Relaxed structures: amorphous SiO2/HfO2 with an oxide layer of 50% Lu and 50% Zr

Each slab has the added oxide between SiO2 below and HfO2 above. Learned potentials melted, quenched and relaxed it. DFT then relaxed only its middle, for up to 12 steps.

A slab (Hf24Lu4O110Si24Zr4), relaxed in r2SCAN:
166
Lattice="10.5 0 0 0 10.5 0 0 0 29" pbc="T T F"
O 4.544 0.043 5.244
O 7.251 0.693 5.161
O 0.292 7.362 5.191
O 1.915 9.595 5.316
O 9.718 9.804 5.277
O 3.735 7.748 5.386
O 5.562 2.706 5.634
O 0.119 4.393 5.609
Si 5.759 1.071 5.798
Si 0.486 8.895 5.761
Si 3.477 9.357 5.766
Si 8.717 0.44 5.893
O 9.642 1.796 5.891
O 4.323 5.068 5.891
Si 0.344 5.976 6.088
Si 3.5 6.407 6.348
Si 5.507 4.121 6.506
Si 10.071 3.192 6.603
O 6.832 5.11 6.638
O 1.92 6.02 6.566
O 9.479 6.137 7.018
O 5.866 0.78 7.394
O 8.721 3.647 7.368
O 0.529 8.757 7.395
O 3.595 9.379 7.395
O 8.28 10.356 7.364
Si 8.234 5.179 7.505
O 0.654 3.058 7.819
O 4.152 6.838 7.775
O 6.113 8.684 7.78
O 5.189 3.599 8.014
Si 6.819 10.139 8.047
Si 4.563 8.34 8.199
O 0.574 0.648 8.391
Si 0.458 9.596 8.767
O 8.058 5.791 8.93
Si 0.585 2.091 9.141
O 9.569 9.135 9.496
Si 5.104 4.017 9.639
O 7.093 10.108 9.646
O 4.429 8.478 9.782
O 1.953 2.383 9.942
O 1.594 9.262 9.881
O 3.576 4.405 10.059
O 6.025 5.243 10.239
O 9.91 2.08 10.255
Si 7.508 5.973 10.415
Si 8.21 9.113 10.355
O 5.473 2.648 10.498
O 7.544 7.645 10.618
O 4.156 0.383 10.938
Si 2.494 3.548 10.944
Si 4.252 9.295 11.118
Si 1.358 8.81 11.417
O 8.492 5.296 11.456
Si 4.642 1.799 11.616
O 0.408 7.586 11.598
O 1.351 4.38 11.67
O 8.517 9.939 11.738
O 2.941 8.632 11.934
Lu 9.695 1.283 12.137
O 3.358 2.678 12.054
O 5.341 8.95 12.27
O 0.896 10.147 12.331
Lu 10.358 5.714 12.352
O 5.504 1.387 12.944
Lu 6.973 10.13 13.21
O 8.034 1.655 13.428
Si 1.302 10.468 13.941
O 0.889 1.556 13.952
O 8.798 6.331 13.979
Zr 4.085 8.642 13.982
O 0.898 6.845 14.148
O 2.851 10.17 14.258
O 10.178 4.15 14.359
Zr 6.472 2.418 14.53
O 5.029 3.829 14.48
O 8.207 9.081 14.582
O 3.539 6.918 14.84
O 5.66 9.228 14.825
O 0.368 9.601 14.879
Si 9.017 5.098 14.999
Zr 9.764 7.924 15.151
Hf 1.167 3.074 15.317
Si 1.999 6.531 15.27
O 7.766 4.074 15.422
O 2.194 4.913 15.486
O 6.569 0.915 15.831
Hf 4.217 4.512 16.107
O 9.476 5.92 16.303
Hf 7.155 9.404 16.338
O 2.945 2.708 16.371
O 5.992 5.473 16.61
O 1.532 7.297 16.603
O 0.357 2.368 16.883
O 8.928 8.336 16.939
O 5.599 3.173 16.968
Si 7.029 4.168 16.976
O 6.003 8.217 17.263
O 7.832 2.797 17.633
O 3.895 5.958 17.908
Zr 2.293 1.607 18.022
O 7.548 0.071 18.156
O 0.776 0.251 18.238
O 7.688 5.19 18.164
O 4.188 0.693 18.27
Lu 9.421 1.463 18.335
Hf 6.071 1.574 18.26
O 0.57 5.347 18.255
Hf 9.373 6.646 18.282
Hf 5.861 6.639 18.526
Hf 2.137 6.703 18.573
O 0.252 7.823 19.113
O 7.846 7.592 19.215
O 1.957 2.932 19.302
O 2.669 8.533 19.268
O 6.248 2.794 19.719
O 9.472 2.955 19.815
O 5.5 8.3 19.791
Hf 0.799 9.569 19.845
Hf 0.614 4.27 19.927
Hf 7.436 9.364 19.909
Hf 4.138 9.774 19.877
Hf 7.669 4.125 19.977
O 9.354 10.412 20.161
O 5.945 0.291 20.253
O 9.362 5.546 20.273
O 6.16 5.575 20.253
O 2.117 5.702 20.32
O 2.393 0.331 20.353
O 0.641 4.377 21.981
O 4.14 4.375 21.979
O 7.637 4.377 21.982
O 0.642 9.628 21.979
O 4.139 9.624 21.98
O 7.637 9.627 21.977
O 0.641 1.654 22.174
O 4.139 1.651 22.175
O 7.639 1.653 22.174
O 0.639 6.902 22.173
O 4.139 6.899 22.174
O 7.639 6.902 22.174
Hf 2.389 0.537 22.465
Hf 5.889 0.536 22.465
Hf 9.389 0.539 22.461
Hf 2.388 5.786 22.463
Hf 5.888 5.786 22.465
Hf 9.388 5.788 22.465
Hf 0.641 3.122 23.565
Hf 4.14 3.121 23.563
Hf 7.639 3.122 23.565
Hf 0.64 8.372 23.561
Hf 4.14 8.37 23.564
Hf 7.639 8.373 23.561
O 2.39 4.413 23.936
O 5.887 4.413 23.937
O 9.389 4.416 23.938
O 2.389 9.663 23.937
O 5.89 9.663 23.936
O 9.388 9.665 23.931
O 2.389 1.972 23.992
O 5.89 1.972 23.991
O 9.389 1.974 23.989
O 2.388 7.222 23.988
O 5.889 7.222 23.99
O 9.389 7.225 23.989

A slab (Hf24Lu4O110Si24Zr4), relaxed in r2SCAN:
166
Lattice="10.5 0 0 0 10.5 0 0 0 29" pbc="T T F"
O 6.674 5.241 5.231
O 9.338 4.465 5.372
O 5.724 2.921 5.476
O 8.583 6.984 5.461
O 5.652 0.36 5.605
O 0.932 2.723 5.748
O 3.814 4.537 5.686
O 0.122 8.522 5.703
O 7.84 9.416 5.699
O 1.144 0.239 5.946
Si 5.435 4.437 5.93
Si 8.158 5.497 5.861
O 5.369 8.294 5.851
O 3.397 1.702 6.039
O 3.029 6.829 6.067
Si 9.041 8.372 6.117
Si 5.002 1.686 6.221
Si 0.051 3.935 6.326
Si 6.322 9.556 6.265
Si 1.845 1.586 6.448
O 1.177 5.092 6.548
Si 1.333 9.261 6.55
Si 2.759 5.348 6.649
O 2.973 9.179 6.593
Si 4.019 7.942 6.683
O 5.596 4.886 7.492
O 8.157 5.403 7.488
O 9.838 3.473 7.72
O 8.956 8.503 7.739
O 5.412 1.902 7.767
O 6.14 9.698 7.883
O 1.737 1.59 8.068
O 4.577 7.365 8.12
O 0.969 8.95 8.106
O 3.217 5.222 8.232
Si 8.679 4.283 8.539
Si 4.744 5.787 8.545
O 9.903 0.354 8.801
Si 9.995 9.21 8.751
O 7.448 3.324 8.997
Si 6.192 2.308 9.138
Si 0.893 1.011 9.31
Si 5.946 9.936 9.463
O 6.623 0.882 9.799
O 9.292 4.894 9.86
O 5.317 5.849 10.018
O 4.415 9.94 10.018
O 1.766 10.309 9.97
O 5.114 3.039 10.109
O 6.767 8.71 10.113
O 9.91 8.669 10.299
O 1.022 2.233 10.394
Si 3.062 10.105 10.927
O 8.069 6.63 11.273
Si 9 5.281 11.416
Si 7.211 7.963 11.465
Si 2.079 2.307 11.639
Si 4.98 6.146 11.581
O 3.084 1.031 11.733
Si 4.781 3.326 11.668
O 3.148 3.515 11.73
O 10.117 0.285 11.923
Si 9.689 9.216 11.863
O 10.431 5.555 12.034
O 3.493 6.476 11.961
O 2.793 8.92 11.956
Lu 1.411 6.966 12.053
O 8.144 4.181 12.233
O 5.813 7.449 12.171
O 5.41 4.738 12.275
O 8.094 9.075 12.259
O 5.598 2.337 12.627
O 0.043 8.358 12.884
O 1.108 2.299 12.95
Si 10.348 1.3 13.172
O 8.919 1.932 13.539
Zr 7.165 3.126 13.595
Lu 3.82 7.997 13.763
O 1.947 6.879 14.045
O 4.188 10.02 14.409
O 0.228 0.466 14.536
O 6.736 1.404 14.773
O 5.481 7.46 14.945
O 7.084 4.632 15.173
Lu 2.289 0.198 15.254
Lu 8.682 0.602 15.396
Zr 0.762 7.128 15.569
Zr 5.494 0.266 15.751
O 10.149 5.508 15.828
O 2.477 8.639 15.829
O 4.008 5.256 15.881
Hf 5.77 6.032 16.047
O 7.323 9.485 16.008
O 3.757 1.513 16.081
O 8.681 2.526 16.214
O 9.923 8.302 16.454
Zr 8.677 4.45 16.593
O 1.666 6.755 17.438
O 1.873 0.131 17.487
O 1.875 3.438 17.515
O 7.158 6.805 17.542
Hf 8.305 8.684 17.494
O 6.691 0.937 17.557
Hf 3.026 5.101 17.567
O 4.599 10.018 17.607
O 9.347 0.147 17.722
O 4.397 6.944 17.817
Hf 3.115 8.663 17.769
Hf 3.142 1.868 17.983
O 4.314 3.607 18.046
O 9.739 3.575 18.112
O 7.231 3.863 18.098
Hf 8.391 1.969 18.323
Hf 0.523 10.48 19.139
Hf 5.88 0.058 19.245
O 7.098 8.914 19.158
Hf 5.793 3.389 19.349
Hf 0.737 3.59 19.336
Hf 5.844 7.187 19.278
O 1.855 8.753 19.291
Hf 0.703 6.951 19.387
O 1.74 1.733 19.466
O 2.023 5.258 19.451
O 4.503 1.654 19.624
O 9.887 8.638 19.588
O 9.809 1.66 19.794
O 7.073 1.772 19.839
O 5.163 5.306 19.785
O 9.954 5.432 19.803
O 4.611 8.731 19.776
O 0.571 0.014 21.421
O 5.82 0.006 21.417
O 0.565 3.523 21.418
O 5.814 3.509 21.412
O 0.573 7.029 21.429
O 5.821 7.005 21.42
O 3.29 0.013 21.614
O 8.54 0.013 21.617
O 3.284 3.512 21.605
O 8.537 3.519 21.612
O 3.291 7.015 21.617
O 8.543 7.017 21.624
Hf 4.401 1.763 21.894
Hf 9.65 1.768 21.898
Hf 4.405 5.262 21.895
Hf 9.655 5.267 21.908
Hf 4.406 8.763 21.9
Hf 9.659 8.768 21.912
Hf 1.817 0.016 23.006
Hf 7.066 0.011 23.005
Hf 1.817 3.516 23.002
Hf 7.062 3.512 23
Hf 1.823 7.017 23.012
Hf 7.068 7.01 23.008
O 0.516 1.775 23.372
O 2.96 1.767 23.424
O 5.765 1.762 23.371
O 8.207 1.764 23.423
O 0.524 5.271 23.382
O 2.967 5.262 23.423
O 5.769 5.255 23.374
O 8.212 5.26 23.433
O 0.522 8.775 23.393
O 2.966 8.768 23.429
O 5.771 8.759 23.378
O 8.212 8.764 23.435

A slab (Hf24Lu4O110Si24Zr4), relaxed in r2SCAN:
166
Lattice="10.5 0 0 0 10.5 0 0 0 29" pbc="T T F"
O 9.456 5.36 5.193
O 6.75 5.894 5.215
O 4.896 7.964 5.189
O 4.37 0.25 5.49
O 0.571 7.324 5.49
O 1.628 4.806 5.576
O 4.18 5.397 5.647
O 2.514 9.02 5.591
Si 5.356 6.507 5.808
O 3.513 2.834 5.934
Si 0.357 5.767 5.929
Si 4.083 9.208 5.913
O 0.042 10.028 5.943
O 6.089 2.103 5.956
Si 8.049 5.33 6.02
Si 3.06 4.377 6.248
Si 1.043 8.726 6.15
Si 4.574 1.642 6.308
O 7.927 3.803 6.528
O 8.487 1.21 6.725
Si 7.349 2.369 6.937
Si 9.803 0.37 7.147
O 8.207 6.273 7.34
O 5.62 6.753 7.391
O 0.142 5.611 7.549
O 4.476 9.098 7.494
O 1.114 8.47 7.742
O 4.504 1.344 7.912
O 0.369 1.413 7.852
O 2.906 4.525 7.871
Si 4.758 7.742 8.328
O 9.441 9.755 8.276
O 6.78 2.412 8.473
Si 9.351 6.058 8.454
O 3.315 7.041 8.495
Si 0.017 8.71 8.9
Si 5.51 1.618 9.137
Si 2.829 5.612 9.115
Si 0.946 1.95 9.275
O 9.62 7.414 9.256
O 9.004 4.85 9.476
O 2.055 3.086 9.623
O 1.842 0.701 9.743
O 5.497 8.106 9.709
O 5.884 0.208 9.833
O 10.088 2.421 10.01
O 1.517 5.971 10.048
O 4.697 2.448 10.241
O 3.823 4.885 10.187
O 0.795 9.004 10.301
Si 3.398 3.349 10.54
Si 9.415 3.773 10.622
Si 5.197 9.447 10.577
O 3.56 9.523 10.683
Si 2.018 9.999 10.76
O 8.123 3.318 11.471
O 0.037 4.436 11.582
Si 1.023 5.712 11.606
O 5.876 9.319 12.04
O 2.993 3.108 12.082
O 1.599 10.451 12.248
O 0.282 6.906 12.404
O 8.86 1.009 12.485
O 2.355 5.44 12.557
Si 8.116 2.409 12.84
Zr 10.096 10.089 13.079
O 6.57 2.124 13.291
Si 2.874 4.077 13.538
O 3.888 8.483 13.55
Si 5.147 9.447 13.479
O 4.52 0.528 13.559
Lu 2.306 1.268 13.875
O 8.69 8.948 13.924
O 8.822 3.208 14.015
O 1.571 3.252 14.135
Si 5.298 1.887 14.229
O 4.169 3.041 14.151
Zr 9.525 7.034 14.178
Lu 2.434 7.181 14.168
O 0.767 8.517 14.364
O 0.359 0.581 14.499
O 7.967 5.937 14.516
O 2.951 5.169 14.855
O 6.001 9.292 14.86
O 0.017 5.533 15.139
Hf 8.594 4.365 15.589
O 2.578 0.183 15.68
O 5.503 1.341 15.75
Zr 1.386 4.265 16.026
Lu 7.939 9.327 16.067
Hf 0.929 9.587 16.093
O 9.445 7.792 16.172
O 2.739 8.078 16.176
O 7.078 3.325 16.28
Lu 4.37 9.84 16.269
O 10.128 3.159 16.491
O 9.655 10.482 16.616
O 2.654 2.922 16.733
Hf 6.349 2.09 17.562
O 7.546 0.466 17.735
O 8.404 5.452 17.662
Hf 9.743 1.67 17.845
O 1.239 5.618 17.766
O 4.156 5.858 17.848
O 0.841 8.318 17.896
O 1.156 0.437 17.965
O 4.568 8.677 18.043
O 4.402 0.901 18.066
Zr 9.501 7.175 18.111
Hf 2.85 7.298 18.062
O 7.793 8.361 18.09
Hf 2.558 1.93 18.377
O 8.25 2.748 18.714
O 0.641 2.801 18.899
O 5.863 3.509 18.909
Hf 7.813 4.582 19.374
O 2.972 3.493 19.54
Hf 1.135 4.623 19.544
Hf 4.507 4.875 19.472
Hf 8.015 9.814 19.478
Hf 0.897 9.605 19.55
Hf 4.327 9.945 19.556
O 2.671 8.609 19.676
O 9.654 0.536 19.794
O 9.671 8.47 19.781
O 9.72 5.571 19.891
O 6.212 0.138 20.033
O 6.28 5.811 20.034
O 2.669 5.968 20.024
O 2.669 0.598 20.061
O 0.955 4.604 21.658
O 4.462 4.604 21.66
O 7.956 4.601 21.661
O 0.955 9.853 21.657
O 4.465 9.853 21.659
O 7.956 9.851 21.662
O 0.957 7.128 21.85
O 0.954 1.877 21.85
O 4.457 1.878 21.852
O 7.954 1.876 21.858
O 4.459 7.128 21.853
O 7.957 7.127 21.855
Hf 2.707 0.764 22.141
Hf 6.206 0.761 22.147
Hf 9.704 0.762 22.144
Hf 2.708 6.014 22.141
Hf 6.208 6.011 22.145
Hf 9.706 6.013 22.143
Hf 0.956 3.348 23.239
Hf 4.457 3.348 23.242
Hf 7.956 3.347 23.245
Hf 0.958 8.598 23.24
Hf 4.46 8.598 23.242
Hf 7.959 8.597 23.244
O 2.705 4.64 23.611
O 6.206 4.638 23.619
O 9.705 4.64 23.616
O 2.708 9.89 23.61
O 6.207 9.888 23.62
O 9.707 9.89 23.617
O 2.705 2.2 23.666
O 6.204 2.197 23.672
O 9.707 2.199 23.669
O 6.208 7.447 23.671
O 9.71 7.449 23.668
O 2.708 7.45 23.667

A slab (Hf24Lu4O110Si24Zr4), relaxed in r2SCAN:
166
Lattice="10.5 0 0 0 10.5 0 0 0 29" pbc="T T F"
O 3.771 7.743 5.164
O 9.585 5.311 5.268
O 9.933 0.17 5.442
O 9.465 2.635 5.391
O 1.26 6.575 5.441
O 5.697 9.625 5.445
O 1.648 9.165 5.542
O 7.476 1.032 5.805
O 9.752 8.157 5.821
O 6.062 6.858 5.936
Si 2.315 7.725 5.861
Si 10.224 6.617 6.006
Si 5.131 8.196 5.951
O 4.958 1.707 6.142
Si 9.016 1.282 6.159
Si 9.757 3.975 6.196
Si 0.182 9.459 6.158
Si 6.038 0.501 6.268
O 5.662 4.224 6.51
O 0.708 3.971 6.913
Si 4.71 3.021 7.08
O 3.136 3.356 7.108
Si 5.891 5.716 7.11
O 8.655 4.036 7.385
O 2.402 7.455 7.471
O 4.741 8.423 7.522
O 9.818 6.382 7.577
O 0.458 9.829 7.734
O 6.136 0.165 7.828
O 9.345 1.273 7.779
Si 1.774 3.389 7.978
O 4.539 5.926 8.001
O 7.151 5.95 8.099
Si 8.667 5.42 8.219
Si 3.788 7.325 8.278
O 1.317 1.88 8.409
Si 0.189 0.711 8.568
O 5.104 2.772 8.624
O 1.486 4.289 9.339
O 8.059 9.538 9.33
Si 6.692 10.419 9.31
O 9.316 4.99 9.64
O 3.572 7.987 9.73
O 10.279 0.178 10.046
O 7.024 1.406 9.992
Si 5.942 2.749 10.02
O 5.645 9.587 10.214
Si 0.201 4.552 10.34
O 6.56 4.146 10.403
Si 9.271 9.36 10.393
O 9.79 7.848 10.512
Si 4.13 9.212 10.658
O 3.358 0.148 10.775
O 4.876 2.308 11.134
O 10.406 3.14 11.19
O 0.493 5.713 11.452
Si 3.718 1.418 11.792
O 2.4 2.357 11.788
Si 9.785 6.839 11.855
O 8.869 9.818 11.884
Zr 8.835 1.465 11.987
O 3.998 8.577 12.116
O 8.432 6.069 12.184
Si 0.964 2.643 12.444
O 7.471 2.671 12.512
Lu 6.738 4.779 12.464
O 0.238 1.241 12.813
O 5.122 6.001 13.033
O 10.442 7.593 13.129
O 4.215 1.071 13.278
Si 3.043 8.629 13.4
O 1.714 9.55 13.415
O 0.939 3.688 13.615
O 8.489 0.716 13.799
O 2.807 7.052 13.8
Zr 10.105 9.771 13.852
Lu 6.437 1.508 14.167
Lu 1.103 5.699 14.163
O 5.855 3.655 14.303
Si 4.194 6.15 14.312
O 3.899 9.331 14.56
Lu 2.613 0.576 14.991
O 3.454 4.872 15.002
O 9.005 8.784 15.113
O 6.519 9.954 15.283
O 0.427 0.378 15.572
O 4.76 7.016 15.551
O 0.19 5.939 15.913
Zr 4.972 3.608 16.038
O 3.698 2.081 16.054
Si 7.804 9.254 16.055
O 6.643 2.094 16.168
Zr 4.928 8.911 16.253
O 6.958 8.039 16.733
O 3.079 10.085 16.812
O 8.417 10.278 17.21
Hf 10.417 0.976 17.444
O 5.293 5.17 17.666
O 8.648 5.061 17.757
Hf 0.108 6.15 17.811
O 5.413 10.455 17.819
O 1.629 1.946 17.911
O 8.919 2.242 17.901
O 1.974 4.901 17.858
Hf 7.021 1.308 18.038
O 1.782 7.5 17.956
Hf 3.6 1.161 18.064
O 5.195 2.543 18.063
Hf 7.209 6.402 18.13
O 9.013 7.53 18.059
O 4.869 7.839 18.058
Hf 3.459 6.256 18.332
O 0.128 10.05 18.822
Hf 1.709 3.558 19.419
Hf 8.852 3.735 19.4
Hf 8.867 8.961 19.426
Hf 5.347 3.898 19.534
O 0.043 4.887 19.473
Hf 1.796 8.834 19.47
Hf 5.356 9.16 19.503
O 3.453 10.123 19.492
O 7.193 10.199 19.542
O 7.04 4.998 19.671
O 7.055 2.436 19.816
O 3.608 4.909 19.774
O 7.023 7.675 19.793
O 3.432 2.344 19.867
O 0.012 2.43 19.957
O 3.404 7.555 19.98
O 0.068 7.788 20.015
O 1.771 3.549 21.564
O 5.276 3.548 21.558
O 8.775 3.55 21.561
O 1.776 8.8 21.574
O 5.278 8.801 21.574
O 8.779 8.803 21.575
O 1.775 1.022 21.761
O 5.275 1.021 21.76
O 8.775 1.022 21.768
O 1.777 6.274 21.762
O 5.277 6.274 21.757
O 8.776 6.277 21.762
Hf 0.024 2.14 22.05
Hf 3.525 2.139 22.044
Hf 7.025 2.137 22.046
Hf 0.027 7.393 22.056
Hf 3.527 7.391 22.055
Hf 7.026 7.392 22.054
Hf 1.775 4.803 23.148
Hf 5.275 4.801 23.142
Hf 8.774 4.801 23.146
Hf 1.775 10.056 23.157
Hf 5.275 10.056 23.157
Hf 8.775 10.054 23.16
O 0.022 3.509 23.521
O 3.526 3.51 23.513
O 7.024 3.507 23.515
O 0.028 8.762 23.531
O 3.525 8.762 23.528
O 7.027 8.759 23.53
O 0.026 0.705 23.582
O 3.525 0.706 23.578
O 7.022 0.703 23.582
O 0.025 5.95 23.576
O 7.023 5.949 23.575
O 3.527 5.95 23.575

A slab (Hf24Lu4O110Si24Zr4), relaxed in r2SCAN:
166
Lattice="10.5 0 0 0 10.5 0 0 0 29" pbc="T T F"
O 0.125 0.099 5.105
O 0.422 7.996 5.163
O 2.744 9.601 5.312
O 8.546 9.056 5.409
O 8.246 1.367 5.53
Si 1.164 9.407 5.571
O 7.656 3.997 5.714
O 8.871 6.288 5.673
Si 9.131 0.048 5.812
Si 9.46 7.758 5.893
O 6.388 6.367 6.249
O 4.395 0.877 6.262
O 4.925 8.612 6.327
Si 7.702 5.45 6.448
Si 7.792 2.586 6.519
Si 3.871 9.848 6.497
O 3.899 6.18 6.97
Si 5.206 7.167 7.01
O 3.931 3.467 7.073
O 6.352 2.299 7.173
O 1.158 9.436 7.183
Si 4.771 2.083 7.305
O 9.299 10.493 7.442
O 9.624 7.905 7.528
O 8.867 2.793 7.731
Si 3.706 4.853 7.905
Si 10.282 9.322 7.989
O 7.91 5.144 8.054
O 3.472 9.816 8.085
O 2.251 5.004 8.604
O 5.641 7.363 8.575
O 4.45 1.598 8.818
Si 8.786 3.986 8.841
O 10.233 4.715 8.955
O 4.71 5.006 9.156
Si 3.613 0.303 9.341
O 0.014 9.477 9.555
Si 1.124 4.928 9.753
Si 5.328 6.341 9.834
O 2.129 0.636 9.857
O 8.402 3.718 10.381
O 4.399 10.041 10.509
Si 0.874 10.381 10.595
O 1.224 3.572 10.689
O 1.278 6.194 10.714
O 4.453 7.355 10.795
O 6.305 5.516 10.868
O 10.47 1.171 11.03
Si 4.821 8.822 11.451
Si 0.621 2.49 11.692
O 6.388 9.047 11.734
O 1.304 9.441 11.794
Si 8.737 4.235 11.896
O 5.056 3.175 12.217
Si 5.955 4.574 12.176
O 9.226 5.736 12.221
Lu 1.709 7.481 12.242
O 9.794 3.125 12.529
O 7.382 4.003 12.707
O 1.679 2.072 12.812
O 8.568 8.241 12.818
O 3.939 8.809 12.823
Si 7.386 9.335 12.997
O 8.03 0.294 13.121
O 5.294 5.593 13.202
Si 9.09 6.85 13.454
Si 4.793 2.498 13.699
O 4.13 1.029 13.932
O 0.146 7.116 13.924
O 2.563 6.637 13.996
Lu 8.92 1.696 14.279
O 6.434 9.101 14.327
O 3.706 3.54 14.44
O 6.157 2.566 14.572
O 8.13 6.417 14.646
Hf 2.011 2.336 14.72
Zr 4.394 9.462 14.664
Hf 4.112 5.703 14.764
O 0.769 3.798 15.115
O 0.357 0.998 15.188
O 4.726 7.556 15.423
O 8.664 3.671 15.482
O 2.489 9.007 15.511
Zr 1.377 7.005 15.675
Lu 6.773 7.233 15.975
O 7.762 1.233 16.149
Si 10.074 4.191 16.099
O 5.753 5.178 16.147
Zr 6.659 3.397 16.298
O 2.756 5.559 16.29
O 2.669 1.441 16.399
O 10.252 5.758 16.555
O 7.915 9.029 16.567
Zr 1.311 10.303 16.598
O 0.245 8.479 16.692
O 5.452 10.181 16.747
Si 7.063 10.413 16.793
O 5.066 3.024 17.504
O 10.087 3.56 17.621
O 10.197 0.086 17.968
Lu 4.031 5.128 18.036
O 7.988 6.863 18.075
O 5.321 7.052 18.097
O 2.898 10.24 18.131
O 7.657 3.296 18.232
O 2.584 7.138 18.186
Hf 9.252 8.781 18.154
Hf 3.726 1.705 18.255
O 2.608 3.394 18.263
O 7.618 0.139 18.356
Hf 9.237 1.813 18.513
Hf 3.955 8.593 18.512
Hf 9.542 5.498 18.63
O 10.404 7.338 19.044
O 5.627 1.583 19.61
O 0.256 2.077 19.64
O 5.76 5.059 19.601
Hf 6.658 6.913 19.64
O 5.655 8.848 19.711
O 0.593 5.078 19.768
Hf 1.677 3.338 20.003
Hf 6.654 3.338 19.971
Hf 1.716 6.851 19.96
O 8.23 8.764 20.117
O 3.113 1.85 20.217
O 8.266 5.218 20.192
O 3.057 5.268 20.207
Hf 6.703 10.455 20.16
O 8.164 1.719 20.288
O 3.057 8.455 20.27
O 4.925 6.948 21.848
O 4.925 10.448 21.846
O 4.925 3.455 21.851
O 10.176 3.452 21.859
O 10.178 6.946 21.858
O 10.177 10.449 21.858
O 7.651 3.45 22.048
O 2.396 3.452 22.038
O 2.395 6.945 22.044
O 2.398 10.448 22.044
O 7.65 10.449 22.048
O 7.649 6.95 22.051
Hf 3.514 1.701 22.326
Hf 8.767 1.699 22.339
Hf 3.516 5.199 22.331
Hf 8.767 5.201 22.342
Hf 3.513 8.697 22.328
Hf 8.765 8.7 22.34
Hf 0.933 3.448 23.44
Hf 6.179 3.449 23.436
Hf 0.93 6.946 23.442
Hf 6.175 6.949 23.437
Hf 0.933 10.447 23.439
Hf 6.176 10.448 23.433
O 4.883 1.7 23.8
O 10.137 1.699 23.813
O 4.881 5.208 23.809
O 10.135 5.205 23.819
O 4.882 8.7 23.801
O 10.138 8.701 23.811
O 2.08 1.701 23.855
O 7.324 1.699 23.86
O 2.079 5.194 23.862
O 7.323 5.197 23.864
O 2.08 8.696 23.861
O 7.324 8.7 23.864
